Cubic Hf2Cu6C from first principles

This crystal was derived from Hf2Rh6C (Fm-3m; itself a constructed crystal) by replacing Rh by Cu.

VASP relaxed the cell in PBEsol, with PBE PAW potentials (C, Cu, Hf_pv), a 520 eV cutoff, Gaussian smearing of 0.1 eV. That geometry also served for the hybrid HSE06 (VASP). A copy was also relaxed with the machine-learned potential PET-OMat-S.

Computing times, on virtual CPUs of a shared Intel Xeon server
Method | k-points | One run
PBEsol (VASP) | 7×7×7 | 1.7 min on 1 CPU
HSE06 (VASP) | 6×6×6 | 9.3 min on 16 CPUs
PET-OMat-S | n/a | under 1 s on 1 CPU
One run is the wall time to compute the 9-atom cell from scratch, at fixed geometry with those k-points, plus any analysis of its bands, orbitals and charges, which differs between methods. HSE06 (VASP) takes its exact exchange from every second k-point along each axis.

A machine-learned potential finds that this structure, once disturbed, distorts and gains at least 285 meV per atom. The formation energy's elemental references include diamond-cubic C. HSE06 tends to make a metal's bands too wide and its moments too large, so a GGA is often nearer to measurement. The density of states is a broadened average over interpolated bands, and can be 20% or more from the value at the Fermi level itself.

The crystal is cubic (Fm-3m). Its primitive cell in POSCAR format:
Hf2Cu6C
1.0
0 3.8744 3.8744
3.8744 0 3.8744
3.8744 3.8744 0
C Cu Hf
1 6 2
Direct
0 0 0
0.7399 0.2601 0.2601
0.2601 0.7399 0.7399
0.2601 0.7399 0.2601
0.7399 0.2601 0.7399
0.2601 0.2601 0.7399
0.7399 0.7399 0.2601
0.25 0.25 0.25
0.75 0.75 0.75

Property | PBEsol | HSE06 | PET-OMat-S
Formation energy (eV/atom) | 0.288 | n/a | 0.287
Volume per atom (Å³) | 12.92 | n/a | 13.38
Density of states at E_F (states/eV per atom) | 0.82 | 0.42 | n/a
Highest phonon at Γ (cm⁻¹) | 434 | n/a | 389

It has no band gap in PBEsol, and the states at the Fermi level are mainly Hf d and Cu d. It has none in HSE06 either.

At 0 K, PBEsol finds it unstable, with imaginary vibration at the zone centre (down to 40i cm⁻¹). In PBEsol it is unstable against its elements.